Relaxed structures from a DFT study of these cases:
- RuO4 adsorbed on a full inhibitor layer of HCOOH (bound by HCOOH + OH* → CHO2* + H2O; 1.4 per nm²) on methylated amorphous SiO2 (a model of SiOCH), with 2.8 Si-CH3 and 1.4 OH per nm²
- the reaction [CO2]H* + RuO4 → [CO2]ORuO2(OH)* at a full inhibitor layer of HCOOH (bound by HCOOH + OH* → CHO2* + H2O; 1.4 per nm²) on methylated amorphous SiO2 (a model of SiOCH), with 2.8 Si-CH3 and 1.4 OH per nm²
- the reaction C-H* + RuO4 → C-(RuO4·H)* at a full inhibitor layer of HCOOH (bound by HCOOH + OH* → CHO2* + H2O; 1.4 per nm²) on methylated amorphous SiO2 (a model of SiOCH), with 2.8 Si-CH3 and 1.4 OH per nm²
- RuO4 adsorbed on a full inhibitor layer of HCOOH (bound by HCOOH + OH* → CHO2* + H2O; 1.4 per nm²), less one molecule per cell, on methylated amorphous SiO2 (a model of SiOCH), with 2.8 Si-CH3 and 1.4 OH per nm²
- the reaction [CO2]H* + RuO4 → [CO2]ORuO2(OH)* at a full inhibitor layer of HCOOH (bound by HCOOH + OH* → CHO2* + H2O; 1.4 per nm²), less one molecule per cell, on methylated amorphous SiO2 (a model of SiOCH), with 2.8 Si-CH3 and 1.4 OH per nm²
- the reaction C-H* + RuO4 → C-(RuO4·H)* at a full inhibitor layer of HCOOH (bound by HCOOH + OH* → CHO2* + H2O; 1.4 per nm²), less one molecule per cell, on methylated amorphous SiO2 (a model of SiOCH), with 2.8 Si-CH3 and 1.4 OH per nm²

They can include metastable forms and reference structures, such as a clean host or a free molecule. Learned potentials proposed many of the starting structures, and made any amorphous part.

A slab (C6H20O62RuSi29), relaxed in r2SCAN+rVV10 with the first 34 atoms held:
118
Lattice="12.0481 0 0 -0.1842 12.0409 0 0 0 25" pbc="T T F"
H 6.495 8.504 6
H 1.397 2.37 6.221
H 5.891 4.253 6.189
H 11.44 11.547 6.235
O 0.269 11.591 6.618
O 0.771 2.226 6.933
O 8.161 3.645 7.092
H 10.633 4.226 7.212
Si 6.606 3.958 7.436
Si 6.571 8.685 7.449
Si 0.771 0.764 7.654
O 7.192 10.182 7.744
H 2.94 4.14 7.884
Si 9.444 3.98 8.027
O 5.941 2.668 8.148
O 7.549 7.546 8.092
O 5.076 8.57 8.086
O 2.237 0.405 8.21
O 6.488 5.182 8.481
O 9.145 0.083 8.704
O 11.695 0.874 8.784
O 9.067 5.368 8.81
O 3.884 10.753 8.875
O 9.703 2.679 8.951
Si 7.654 6.183 8.968
Si 7.948 10.878 9.001
Si 3.326 0.06 9.347
Si 10.2 1.178 9.301
Si 4.285 9.267 9.312
O 8.806 9.659 9.647
O 2.968 8.441 9.835
O 6.863 11.426 10.101
O 5.329 9.28 10.562
O 2.308 11.819 10.685
Si 3.007 4.308 9.326
O 3.028 5.903 9.452
O 4.47 1.161 9.655
Si 5.353 2.515 9.663
O 4.364 3.739 9.989
O 1.774 3.643 10.143
O 7.326 6.437 10.529
Si 2.852 7.023 10.571
O 6.514 2.623 10.802
O 10.314 1.108 10.909
Si 9.192 9.485 11.219
O 1.398 6.797 11.256
O 11.7 3.294 11.535
O 10.663 10.047 11.495
O 4.131 7.027 11.582
Si 1.269 3.341 11.653
O 9.009 7.972 11.738
Si 7.085 11.479 11.71
O 9.001 3.18 11.787
Si 10.422 2.387 11.908
Si 4.968 8.396 11.917
Si 7.563 2.444 12.023
Si 7.685 7.062 11.968
Si 1.988 0.308 12.121
O 7.897 0.865 12.105
O 8.169 10.364 12.096
O 1.946 1.947 12.169
O 0.284 11.881 12.308
O 6.405 7.93 12.519
O 1.645 4.601 12.645
Si 1.117 6.156 12.722
O 5.838 11.232 12.703
Si 11.411 10.662 12.789
O 3.969 9.251 12.853
O 8.041 5.939 13.072
O 2.731 11.63 13.243
O 11.644 6.203 13.294
O 0.263 9.427 13.296
O 10.703 1.883 13.417
O 7.05 2.83 13.515
O 1.882 7.199 13.719
O 4.088 2.643 13.93
Si 3.342 10.287 13.942
O 10.325 11.306 13.852
Si 1.118 8.525 14.335
Si 10.214 0.752 14.445
Si 5.949 11.229 14.362
H 7.192 9.172 14.558
Si 8.396 5.92 14.661
O 6.184 0.724 14.826
H 8.29 10.51 14.802
O 8.717 1.132 14.893
Si 7.264 1.917 14.87
O 1.527 2.644 14.941
Si 11.297 6.546 14.887
O 2.284 9.485 14.873
O 4.531 10.701 14.93
O 8.956 4.356 15.002
O 9.702 6.84 14.959
C 7.286 10.157 15.015
Ru 3.164 2.754 15.328
H 6.08 5.708 15.373
H 6.585 7.385 15.384
O 0.02 7.922 15.359
O 0.706 11.859 15.387
H 11.753 4.202 15.572
C 6.908 6.373 15.63
H 1.052 5.304 15.834
O 11.042 0.934 15.884
C -0.035 5.201 15.922
O 3.458 4.236 16.079
H 7.164 10.052 16.096
C 0.213 0.445 16.151
H 9.808 3.087 16.317
C 9.355 4.084 16.259
O 3.558 1.5 16.378
H 6.761 3.856 16.407
C 6.853 2.776 16.453
H 7.094 6.319 16.702
H 5.897 2.364 16.781
H 11.757 5.297 16.976
H 0.513 0.697 17.178
H 7.57 2.535 17.24
O 9.23 4.826 17.194

A slab (C6H20O62RuSi29), relaxed in r2SCAN+rVV10 with the first 34 atoms held:
118
Lattice="12.0481 0 0 -0.1842 12.0409 0 0 0 25" pbc="T T F"
H 6.495 8.504 6
H 1.397 2.37 6.221
H 5.891 4.253 6.189
H 11.44 11.547 6.235
O 0.269 11.591 6.618
O 0.771 2.226 6.933
O 8.161 3.645 7.092
H 10.633 4.226 7.212
Si 6.606 3.958 7.436
Si 6.571 8.685 7.449
Si 0.771 0.764 7.654
O 7.192 10.182 7.744
H 2.94 4.14 7.884
Si 9.444 3.98 8.027
O 5.941 2.668 8.148
O 7.549 7.546 8.092
O 5.076 8.57 8.086
O 2.237 0.405 8.21
O 6.488 5.182 8.481
O 9.145 0.083 8.704
O 11.695 0.874 8.784
O 9.067 5.368 8.81
O 3.884 10.753 8.875
O 9.703 2.679 8.951
Si 7.654 6.183 8.968
Si 7.948 10.878 9.001
Si 3.326 0.06 9.347
Si 10.2 1.178 9.301
Si 4.285 9.267 9.312
O 8.806 9.659 9.647
O 2.968 8.441 9.835
O 6.863 11.426 10.101
O 5.329 9.28 10.562
O 2.308 11.819 10.685
Si 3.006 4.308 9.326
O 3.029 5.903 9.453
O 4.471 1.161 9.655
Si 5.354 2.515 9.663
O 4.364 3.739 9.99
O 1.774 3.644 10.143
O 7.327 6.438 10.53
Si 2.852 7.023 10.571
O 6.515 2.623 10.801
O 10.315 1.108 10.909
Si 9.193 9.485 11.218
O 1.399 6.797 11.257
O 11.701 3.294 11.538
O 10.664 10.046 11.492
O 4.13 7.028 11.583
Si 1.27 3.341 11.654
O 9.009 7.973 11.738
Si 7.086 11.479 11.71
O 9.002 3.18 11.788
Si 10.423 2.386 11.91
Si 4.968 8.397 11.917
Si 7.564 2.444 12.022
Si 7.685 7.063 11.969
Si 1.989 0.309 12.121
O 7.898 0.865 12.103
O 8.169 10.364 12.096
O 1.948 1.948 12.169
O 0.284 11.882 12.307
O 6.405 7.93 12.52
O 1.649 4.601 12.646
Si 1.12 6.155 12.724
O 5.839 11.233 12.703
Si 11.413 10.662 12.785
O 3.97 9.251 12.855
O 8.042 5.94 13.073
O 2.732 11.63 13.242
O 11.646 6.2 13.297
O 0.268 9.428 13.29
O 10.703 1.88 13.418
O 7.05 2.83 13.513
O 1.884 7.2 13.72
O 4.086 2.628 13.933
Si 3.342 10.288 13.943
O 10.327 11.302 13.85
Si 1.119 8.527 14.334
Si 10.214 0.748 14.444
Si 5.948 11.231 14.362
H 7.167 9.166 14.585
Si 8.401 5.915 14.661
O 6.182 0.726 14.827
H 8.29 10.493 14.768
O 8.715 1.127 14.889
Si 7.265 1.916 14.869
O 1.524 2.645 14.941
Si 11.3 6.548 14.89
O 2.284 9.487 14.873
O 4.531 10.702 14.931
O 8.966 4.351 14.993
O 9.704 6.837 14.961
C 7.286 10.161 15.015
Ru 3.159 2.772 15.326
H 6.07 5.741 15.345
H 6.633 7.398 15.448
O 0.019 7.927 15.356
O 0.711 11.869 15.387
H 11.771 4.208 15.585
C 6.918 6.363 15.64
H 1.06 5.323 15.848
O 11.036 0.924 15.887
C -0.026 5.21 15.931
O 3.445 4.275 16.038
H 7.189 10.084 16.1
C 0.207 0.438 16.156
C 9.37 4.073 16.248
H 9.824 3.075 16.299
O 3.558 1.548 16.408
C 6.858 2.782 16.449
H 6.764 3.862 16.391
H 7.096 6.249 16.709
H 5.903 2.372 16.781
H 11.759 5.31 16.983
H 0.497 0.671 17.19
H 7.577 2.551 17.235
O 9.247 4.808 17.188

A slab (C6H20O62RuSi29), relaxed in r2SCAN+rVV10 with the first 34 atoms held:
118
Lattice="12.0481 0 0 -0.1842 12.0409 0 0 0 25" pbc="T T F"
H 6.495 8.504 6
H 1.397 2.37 6.221
H 5.891 4.253 6.189
H 11.44 11.547 6.235
O 0.269 11.591 6.618
O 0.771 2.226 6.933
O 8.161 3.645 7.092
H 10.633 4.226 7.212
Si 6.606 3.958 7.436
Si 6.571 8.685 7.449
Si 0.771 0.764 7.654
O 7.192 10.182 7.744
H 2.94 4.14 7.884
Si 9.444 3.98 8.027
O 5.941 2.668 8.148
O 7.549 7.546 8.092
O 5.076 8.57 8.086
O 2.237 0.405 8.21
O 6.488 5.182 8.481
O 9.145 0.083 8.704
O 11.695 0.874 8.784
O 9.067 5.368 8.81
O 3.884 10.753 8.875
O 9.703 2.679 8.951
Si 7.654 6.183 8.968
Si 7.948 10.878 9.001
Si 3.326 0.06 9.347
Si 10.2 1.178 9.301
Si 4.285 9.267 9.312
O 8.806 9.659 9.647
O 2.968 8.441 9.835
O 6.863 11.426 10.101
O 5.329 9.28 10.562
O 2.308 11.819 10.685
Si 3.006 4.308 9.326
O 3.028 5.903 9.453
O 4.471 1.161 9.655
Si 5.354 2.516 9.663
O 4.363 3.739 9.989
O 1.774 3.643 10.143
O 7.327 6.438 10.53
Si 2.852 7.023 10.572
O 6.514 2.624 10.801
O 10.315 1.108 10.909
Si 9.193 9.485 11.218
O 1.399 6.797 11.258
O 11.701 3.294 11.538
O 10.664 10.046 11.492
O 4.13 7.028 11.583
Si 1.27 3.341 11.654
O 9.009 7.973 11.738
Si 7.086 11.479 11.709
O 9.002 3.18 11.787
Si 10.423 2.386 11.909
Si 4.968 8.397 11.917
Si 7.564 2.445 12.022
Si 7.685 7.063 11.969
Si 1.99 0.309 12.121
O 7.897 0.865 12.103
O 8.171 10.365 12.096
O 1.948 1.948 12.169
O 0.285 11.882 12.307
O 6.405 7.931 12.52
O 1.649 4.6 12.646
Si 1.12 6.155 12.725
O 5.84 11.232 12.703
Si 11.414 10.662 12.785
O 3.97 9.25 12.855
O 8.041 5.941 13.073
O 2.732 11.63 13.242
O 11.647 6.198 13.3
O 0.269 9.428 13.289
O 10.703 1.88 13.418
O 7.052 2.83 13.514
O 1.884 7.2 13.721
O 4.087 2.628 13.932
Si 3.343 10.288 13.943
O 10.329 11.302 13.852
Si 1.12 8.527 14.334
Si 10.215 0.748 14.445
Si 5.948 11.231 14.362
H 7.16 9.165 14.596
Si 8.4 5.917 14.661
O 6.182 0.726 14.824
H 8.29 10.488 14.758
O 8.716 1.125 14.889
Si 7.266 1.915 14.869
O 1.525 2.651 14.942
Si 11.3 6.549 14.891
O 2.285 9.487 14.874
O 4.531 10.703 14.931
O 8.962 4.354 14.996
O 9.704 6.839 14.961
C 7.287 10.162 15.015
Ru 3.161 2.788 15.325
H 6.07 5.74 15.348
H 6.628 7.399 15.446
O 0.019 7.928 15.356
O 0.714 11.872 15.394
H 11.767 4.21 15.6
C 6.917 6.366 15.64
O 11.038 0.928 15.886
C -0.029 5.215 15.937
H 1.058 5.325 15.854
O 3.445 4.301 16.015
H 7.198 10.096 16.102
C 0.21 0.447 16.159
H 9.822 3.079 16.301
C 9.367 4.076 16.251
O 3.565 1.58 16.424
C 6.859 2.78 16.45
H 6.737 3.857 16.384
H 7.097 6.255 16.709
H 5.917 2.349 16.794
H 11.757 5.322 16.988
H 0.5 0.691 17.189
H 7.59 2.574 17.231
O 9.245 4.812 17.19

A slab (C6H20O58Si29), relaxed in r2SCAN+rVV10 with the first 34 atoms held:
113
Lattice="12.0481 0 0 -0.1842 12.0409 0 0 0 25" pbc="T T F"
H 6.495 8.504 6
H 1.397 2.37 6.221
H 5.891 4.253 6.189
H 11.44 11.547 6.235
O 0.269 11.591 6.618
O 0.771 2.226 6.933
O 8.161 3.645 7.092
H 10.633 4.226 7.212
Si 6.606 3.958 7.436
Si 6.571 8.685 7.449
Si 0.771 0.764 7.654
O 7.192 10.182 7.744
H 2.94 4.14 7.884
Si 9.444 3.98 8.027
O 5.941 2.668 8.148
O 7.549 7.546 8.092
O 5.076 8.57 8.086
O 2.237 0.405 8.21
O 6.488 5.182 8.481
O 9.145 0.083 8.704
O 11.695 0.874 8.784
O 9.067 5.368 8.81
O 3.884 10.753 8.875
O 9.703 2.679 8.951
Si 7.654 6.183 8.968
Si 7.948 10.878 9.001
Si 3.326 0.06 9.347
Si 10.2 1.178 9.301
Si 4.285 9.267 9.312
O 8.806 9.659 9.647
O 2.968 8.441 9.835
O 6.863 11.426 10.101
O 5.329 9.28 10.562
O 2.308 11.819 10.685
Si 3.01 4.301 9.326
O 3.029 5.898 9.439
O 4.47 1.162 9.653
Si 5.355 2.514 9.659
O 4.373 3.742 9.989
O 1.791 3.625 10.156
O 7.331 6.432 10.531
Si 2.857 7.017 10.558
O 6.523 2.616 10.787
O 10.312 1.106 10.911
O 1.402 6.789 11.237
Si 9.19 9.484 11.22
O 11.711 3.279 11.534
O 10.657 10.051 11.507
O 4.139 7.016 11.565
Si 1.283 3.329 11.667
O 9.011 7.971 11.738
Si 7.081 11.476 11.71
O 9.001 3.178 11.79
Si 10.425 2.387 11.908
Si 4.972 8.385 11.912
Si 7.562 2.441 12.015
Si 7.69 7.057 11.969
Si 1.996 0.301 12.132
O 7.893 0.861 12.108
O 8.165 10.361 12.097
O 1.959 1.943 12.209
O 0.29 11.868 12.305
O 6.409 7.922 12.517
O 1.641 4.599 12.648
Si 1.121 6.154 12.704
O 5.832 11.221 12.698
Si 11.4 10.672 12.8
O 3.973 9.216 12.867
O 8.049 5.937 13.076
O 2.745 11.592 13.221
O 11.645 6.21 13.268
O 0.218 9.43 13.349
O 10.698 1.897 13.423
O 7.014 2.833 13.492
O 1.883 7.209 13.694
Si 3.345 10.266 13.943
O 10.329 11.33 13.872
Si 1.109 8.512 14.343
Si 5.943 11.223 14.357
Si 10.193 0.777 14.455
H 7.188 9.173 14.579
Si 8.406 5.911 14.664
O 6.162 0.721 14.81
H 8.293 10.514 14.76
O 8.69 1.16 14.887
Si 7.224 1.928 14.854
Si 11.314 6.503 14.872
O 2.267 9.489 14.878
O 4.535 10.674 14.932
O 8.94 4.339 15.009
O 9.723 6.811 14.965
C 7.295 10.169 15.009
O 0.99 0.263 15.265
H 11.724 4.123 15.43
H 6.094 5.728 15.387
H 6.621 7.4 15.407
O 0.049 7.86 15.379
C 6.93 6.382 15.643
H 1.06 5.165 15.722
C -0.027 5.094 15.831
O 10.994 0.959 15.911
C 0.236 0.655 16.111
H 7.201 10.09 16.095
H 9.728 3.04 16.337
C 9.322 4.056 16.27
C 6.748 2.798 16.41
H 6.873 3.873 16.448
H 5.686 2.578 16.54
H 7.125 6.318 16.712
H 11.789 5.138 16.893
H 0.513 0.816 17.161
O 9.229 4.808 17.201
H 7.268 2.364 17.267

A slab (C6H20O58Si29), relaxed in r2SCAN+rVV10 with the first 34 atoms held:
113
Lattice="12.0481 0 0 -0.1842 12.0409 0 0 0 25" pbc="T T F"
H 6.495 8.504 6
H 1.397 2.37 6.221
H 5.891 4.253 6.189
H 11.44 11.547 6.235
O 0.269 11.591 6.618
O 0.771 2.226 6.933
O 8.161 3.645 7.092
H 10.633 4.226 7.212
Si 6.606 3.958 7.436
Si 6.571 8.685 7.449
Si 0.771 0.764 7.654
O 7.192 10.182 7.744
H 2.94 4.14 7.884
Si 9.444 3.98 8.027
O 5.941 2.668 8.148
O 7.549 7.546 8.092
O 5.076 8.57 8.086
O 2.237 0.405 8.21
O 6.488 5.182 8.481
O 9.145 0.083 8.704
O 11.695 0.874 8.784
O 9.067 5.368 8.81
O 3.884 10.753 8.875
O 9.703 2.679 8.951
Si 7.654 6.183 8.968
Si 7.948 10.878 9.001
Si 3.326 0.06 9.347
Si 10.2 1.178 9.301
Si 4.285 9.267 9.312
O 8.806 9.659 9.647
O 2.968 8.441 9.835
O 6.863 11.426 10.101
O 5.329 9.28 10.562
O 2.308 11.819 10.685
Si 3.01 4.301 9.327
O 3.023 5.897 9.441
O 4.469 1.163 9.653
Si 5.355 2.515 9.661
O 4.374 3.744 9.988
O 1.791 3.621 10.154
O 7.33 6.432 10.53
Si 2.856 7.018 10.56
O 6.523 2.616 10.789
O 10.309 1.106 10.91
O 1.401 6.794 11.242
Si 9.19 9.483 11.22
O 11.71 3.279 11.53
O 10.655 10.05 11.51
O 4.139 7.015 11.565
Si 1.281 3.327 11.666
O 9.011 7.969 11.736
Si 7.081 11.474 11.71
O 8.999 3.177 11.79
Si 10.424 2.387 11.906
Si 4.971 8.384 11.912
Si 7.561 2.44 12.017
Si 7.69 7.056 11.968
Si 1.994 0.301 12.132
O 7.892 0.86 12.108
O 8.165 10.36 12.098
O 1.958 1.942 12.208
O 0.288 11.869 12.299
O 6.409 7.922 12.516
O 1.639 4.599 12.645
Si 1.119 6.153 12.707
O 5.832 11.218 12.699
Si 11.401 10.672 12.801
O 3.972 9.214 12.867
O 8.048 5.933 13.073
O 2.742 11.588 13.22
O 11.641 6.21 13.268
O 0.225 9.431 13.345
O 10.701 1.898 13.421
O 7.013 2.83 13.495
O 1.881 7.206 13.699
Si 3.343 10.264 13.942
O 10.337 11.332 13.879
Si 1.108 8.511 14.343
Si 5.944 11.217 14.359
Si 10.199 0.78 14.457
H 7.215 9.175 14.543
Si 8.4 5.911 14.662
O 6.168 0.714 14.812
H 8.292 10.526 14.806
O 8.694 1.158 14.886
Si 7.228 1.924 14.857
Si 11.308 6.505 14.872
O 2.265 9.489 14.879
O 4.533 10.673 14.931
O 8.936 4.341 15.012
O 9.717 6.812 14.963
C 7.291 10.157 15.01
O 1.009 0.347 15.241
H 11.728 4.127 15.436
H 6.093 5.71 15.388
H 6.592 7.392 15.37
O 0.04 7.865 15.375
C 6.918 6.384 15.63
H 1.057 5.178 15.735
C -0.031 5.101 15.836
O 11 0.977 15.912
C 0.256 0.722 16.094
H 7.164 10.04 16.089
H 9.735 3.055 16.347
C 9.318 4.066 16.276
C 6.759 2.793 16.414
H 6.853 3.872 16.436
H 5.707 2.544 16.572
H 7.114 6.345 16.701
H 11.777 5.146 16.898
H 0.544 0.905 17.139
O 9.21 4.819 17.204
H 7.311 2.388 17.266

A slab (C6H20O62RuSi29), relaxed in r2SCAN+rVV10 with the first 34 atoms held:
118
Lattice="12.0481 0 0 -0.1842 12.0409 0 0 0 25" pbc="T T F"
H 6.495 8.504 6
H 1.397 2.37 6.221
H 5.891 4.253 6.189
H 11.44 11.547 6.235
O 0.269 11.591 6.618
O 0.771 2.226 6.933
O 8.161 3.645 7.092
H 10.633 4.226 7.212
Si 6.606 3.958 7.436
Si 6.571 8.685 7.449
Si 0.771 0.764 7.654
O 7.192 10.182 7.744
H 2.94 4.14 7.884
Si 9.444 3.98 8.027
O 5.941 2.668 8.148
O 7.549 7.546 8.092
O 5.076 8.57 8.086
O 2.237 0.405 8.21
O 6.488 5.182 8.481
O 9.145 0.083 8.704
O 11.695 0.874 8.784
O 9.067 5.368 8.81
O 3.884 10.753 8.875
O 9.703 2.679 8.951
Si 7.654 6.183 8.968
Si 7.948 10.878 9.001
Si 3.326 0.06 9.347
Si 10.2 1.178 9.301
Si 4.285 9.267 9.312
O 8.806 9.659 9.647
O 2.968 8.441 9.835
O 6.863 11.426 10.101
O 5.329 9.28 10.562
O 2.308 11.819 10.685
Si 3.009 4.297 9.322
O 3.016 5.893 9.445
O 4.47 1.162 9.652
Si 5.353 2.514 9.659
O 4.37 3.742 9.99
O 1.784 3.598 10.123
O 7.329 6.432 10.53
Si 2.847 7.018 10.559
O 6.522 2.616 10.784
O 10.324 1.12 10.911
O 1.387 6.788 11.235
Si 9.186 9.487 11.223
O 11.718 3.304 11.538
O 10.646 10.06 11.531
Si 1.291 3.321 11.642
O 4.13 7.016 11.567
O 9.008 7.971 11.738
Si 7.08 11.482 11.711
O 8.998 3.191 11.772
Si 10.425 2.408 11.9
Si 4.967 8.384 11.912
Si 7.564 2.446 12.01
Si 7.686 7.058 11.967
Si 1.999 0.298 12.136
O 7.9 0.866 12.103
O 8.158 10.362 12.099
O 1.959 1.94 12.196
O 0.299 11.85 12.316
O 6.404 7.92 12.516
O 1.711 4.601 12.596
Si 1.147 6.145 12.709
O 5.832 11.229 12.699
Si 11.384 10.682 12.828
O 3.973 9.217 12.868
O 8.046 5.938 13.075
O 2.755 11.593 13.221
O 11.677 6.145 13.299
O 10.685 1.933 13.419
O 0.162 9.425 13.411
O 7.016 2.841 13.484
O 1.897 7.244 13.656
Si 3.352 10.269 13.944
O 10.336 11.374 13.901
H 3.105 4.406 14.254
Si 1.113 8.51 14.352
Si 5.948 11.229 14.359
Si 10.196 0.827 14.472
H 7.232 9.195 14.552
Si 8.38 5.926 14.667
O 6.168 0.726 14.807
H 8.301 10.556 14.801
O 8.69 1.199 14.91
Si 7.211 1.949 14.857
Si 11.297 6.494 14.87
O 9.717 6.816 14.95
O 2.257 9.507 14.875
O 4.542 10.672 14.933
O 3.707 4.418 15.022
O 8.893 4.354 15.042
C 7.305 10.18 15.011
O 1.053 0.698 15.129
O 1.263 4.902 15.376
H 6.062 5.764 15.354
H 6.605 7.431 15.405
O 0.09 7.799 15.395
C 6.902 6.408 15.633
H 11.479 4.093 15.715
O 11.018 1.053 15.91
C -0.067 5.051 15.881
C 0.307 0.972 16.027
H 7.183 10.071 16.091
C 9.261 4.093 16.312
C 6.685 2.824 16.393
H 9.55 3.041 16.43
H 6.832 3.896 16.447
H 5.61 2.636 16.456
Ru 2.699 4.758 16.565
H 7.077 6.333 16.705
H 11.962 5.267 16.955
H 0.627 1.196 17.053
O 9.281 4.902 17.2
O 3.042 6.281 17.174
H 7.141 2.366 17.274
O 2.538 3.34 17.453

A slab (C6H20O58Si29), relaxed in r2SCAN+rVV10 with the first 34 atoms held:
113
Lattice="12.0481 0 0 -0.1842 12.0409 0 0 0 25" pbc="T T F"
H 6.495 8.504 6
H 1.397 2.37 6.221
H 5.891 4.253 6.189
H 11.44 11.547 6.235
O 0.269 11.591 6.618
O 0.771 2.226 6.933
O 8.161 3.645 7.092
H 10.633 4.226 7.212
Si 6.606 3.958 7.436
Si 6.571 8.685 7.449
Si 0.771 0.764 7.654
O 7.192 10.182 7.744
H 2.94 4.14 7.884
Si 9.444 3.98 8.027
O 5.941 2.668 8.148
O 7.549 7.546 8.092
O 5.076 8.57 8.086
O 2.237 0.405 8.21
O 6.488 5.182 8.481
O 9.145 0.083 8.704
O 11.695 0.874 8.784
O 9.067 5.368 8.81
O 3.884 10.753 8.875
O 9.703 2.679 8.951
Si 7.654 6.183 8.968
Si 7.948 10.878 9.001
Si 3.326 0.06 9.347
Si 10.2 1.178 9.301
Si 4.285 9.267 9.312
O 8.806 9.659 9.647
O 2.968 8.441 9.835
O 6.863 11.426 10.101
O 5.329 9.28 10.562
O 2.308 11.819 10.685
Si 3.01 4.301 9.327
O 3.023 5.897 9.441
O 4.469 1.163 9.653
Si 5.355 2.515 9.661
O 4.374 3.744 9.988
O 1.792 3.621 10.154
O 7.33 6.432 10.53
Si 2.856 7.018 10.56
O 6.523 2.616 10.789
O 10.309 1.106 10.91
O 1.401 6.794 11.242
Si 9.19 9.483 11.22
O 11.71 3.279 11.53
O 10.656 10.05 11.51
O 4.14 7.015 11.565
Si 1.281 3.327 11.666
O 9.011 7.969 11.736
Si 7.081 11.474 11.71
O 8.999 3.177 11.791
Si 10.424 2.387 11.906
Si 4.971 8.384 11.912
Si 7.561 2.44 12.017
Si 7.69 7.056 11.968
Si 1.994 0.301 12.132
O 7.891 0.86 12.109
O 8.165 10.36 12.098
O 1.958 1.942 12.208
O 0.288 11.869 12.299
O 6.409 7.922 12.516
O 1.639 4.599 12.645
Si 1.119 6.153 12.707
O 5.832 11.217 12.699
Si 11.401 10.672 12.801
O 3.971 9.214 12.867
O 8.048 5.933 13.073
O 2.742 11.588 13.22
O 11.641 6.209 13.269
O 0.224 9.431 13.345
O 10.701 1.898 13.421
O 7.013 2.83 13.495
O 1.881 7.206 13.7
Si 3.343 10.264 13.942
O 10.337 11.332 13.878
Si 1.108 8.511 14.343
Si 5.944 11.217 14.359
Si 10.199 0.78 14.457
H 7.218 9.176 14.544
Si 8.399 5.912 14.662
O 6.168 0.714 14.811
H 8.293 10.528 14.808
O 8.694 1.159 14.886
Si 7.228 1.924 14.857
Si 11.308 6.505 14.872
O 2.266 9.488 14.879
O 4.534 10.672 14.931
O 8.935 4.343 15.013
O 9.717 6.813 14.962
C 7.292 10.159 15.011
O 1.007 0.338 15.243
H 11.726 4.127 15.437
H 6.095 5.705 15.398
H 6.584 7.39 15.36
O 0.041 7.865 15.376
C 6.918 6.387 15.629
H 1.055 5.177 15.735
C -0.032 5.101 15.837
O 11 0.978 15.911
C 0.255 0.721 16.095
H 7.165 10.041 16.09
H 9.733 3.057 16.35
C 9.315 4.068 16.277
C 6.758 2.792 16.415
H 6.853 3.871 16.439
H 5.706 2.544 16.571
H 7.117 6.361 16.701
H 11.776 5.147 16.898
H 0.543 0.905 17.139
O 9.208 4.822 17.205
H 7.309 2.385 17.266

A slab (C6H20O62RuSi29), relaxed in r2SCAN+rVV10 with the first 34 atoms held:
118
Lattice="12.0481 0 0 -0.1842 12.0409 0 0 0 25" pbc="T T F"
H 6.495 8.504 6
H 1.397 2.37 6.221
H 5.891 4.253 6.189
H 11.44 11.547 6.235
O 0.269 11.591 6.618
O 0.771 2.226 6.933
O 8.161 3.645 7.092
H 10.633 4.226 7.212
Si 6.606 3.958 7.436
Si 6.571 8.685 7.449
Si 0.771 0.764 7.654
O 7.192 10.182 7.744
H 2.94 4.14 7.884
Si 9.444 3.98 8.027
O 5.941 2.668 8.148
O 7.549 7.546 8.092
O 5.076 8.57 8.086
O 2.237 0.405 8.21
O 6.488 5.182 8.481
O 9.145 0.083 8.704
O 11.695 0.874 8.784
O 9.067 5.368 8.81
O 3.884 10.753 8.875
O 9.703 2.679 8.951
Si 7.654 6.183 8.968
Si 7.948 10.878 9.001
Si 3.326 0.06 9.347
Si 10.2 1.178 9.301
Si 4.285 9.267 9.312
O 8.806 9.659 9.647
O 2.968 8.441 9.835
O 6.863 11.426 10.101
O 5.329 9.28 10.562
O 2.308 11.819 10.685
Si 3.005 4.306 9.325
O 3.023 5.902 9.439
O 4.468 1.163 9.657
Si 5.352 2.518 9.661
O 4.365 3.743 9.986
O 1.78 3.637 10.15
O 7.329 6.442 10.53
Si 2.856 7.018 10.562
O 6.514 2.627 10.794
O 10.312 1.107 10.911
O 1.404 6.799 11.248
Si 9.194 9.485 11.217
O 11.698 3.29 11.526
O 10.664 10.057 11.488
O 4.141 7.013 11.565
Si 1.268 3.344 11.66
O 9.007 7.976 11.742
Si 7.086 11.475 11.708
O 8.992 3.179 11.793
Si 10.417 2.392 11.904
Si 4.965 8.387 11.907
Si 7.552 2.444 12.023
Si 7.683 7.062 11.972
Si 2 0.315 12.127
O 7.883 0.865 12.099
O 8.184 10.375 12.098
O 1.942 1.949 12.188
O 0.305 11.866 12.338
O 6.401 7.933 12.52
O 1.623 4.605 12.648
Si 1.116 6.163 12.714
O 5.842 11.197 12.695
O 3.927 9.233 12.817
Si 11.404 10.658 12.789
O 8.037 5.938 13.074
O 11.637 6.236 13.265
O 0.227 9.414 13.318
O 2.742 11.645 13.27
O 10.704 1.895 13.416
O 7.015 2.821 13.507
O 1.886 7.21 13.709
Si 3.344 10.265 13.926
O 10.36 11.321 13.878
Si 1.104 8.513 14.341
Si 10.203 0.77 14.444
Si 5.961 11.197 14.354
O 3.517 2.672 14.517
H 7.204 9.152 14.604
Si 8.39 5.91 14.666
O 6.149 0.7 14.798
O 8.682 1.104 14.845
H 8.314 10.494 14.76
Si 7.229 1.896 14.857
Si 11.295 6.525 14.87
O 2.246 9.521 14.864
O 4.555 10.621 14.905
O 8.936 4.342 15.012
O 9.703 6.824 14.955
C 7.315 10.155 15.016
H 6.073 5.705 15.35
H 11.726 4.156 15.378
H 6.582 7.382 15.406
O 0.03 7.886 15.373
O 1.09 1.26 15.477
C 6.899 6.363 15.63
H 1.052 5.196 15.726
Ru 2.942 1.794 15.821
C -0.036 5.115 15.814
O 10.988 0.969 15.883
H 7.224 10.094 16.103
C 0.074 1.528 16.291
C 9.323 4.089 16.283
C 6.824 2.744 16.444
H 9.752 3.083 16.374
H 6.785 3.828 16.415
O 3.688 0.571 16.672
H 5.838 2.382 16.741
H 7.075 6.284 16.702
H 11.764 5.116 16.874
O 2.551 3.092 17.095
H 7.508 2.451 17.243
O 9.211 4.858 17.194
O 0.113 2.17 17.316
H 1.6 2.982 17.335
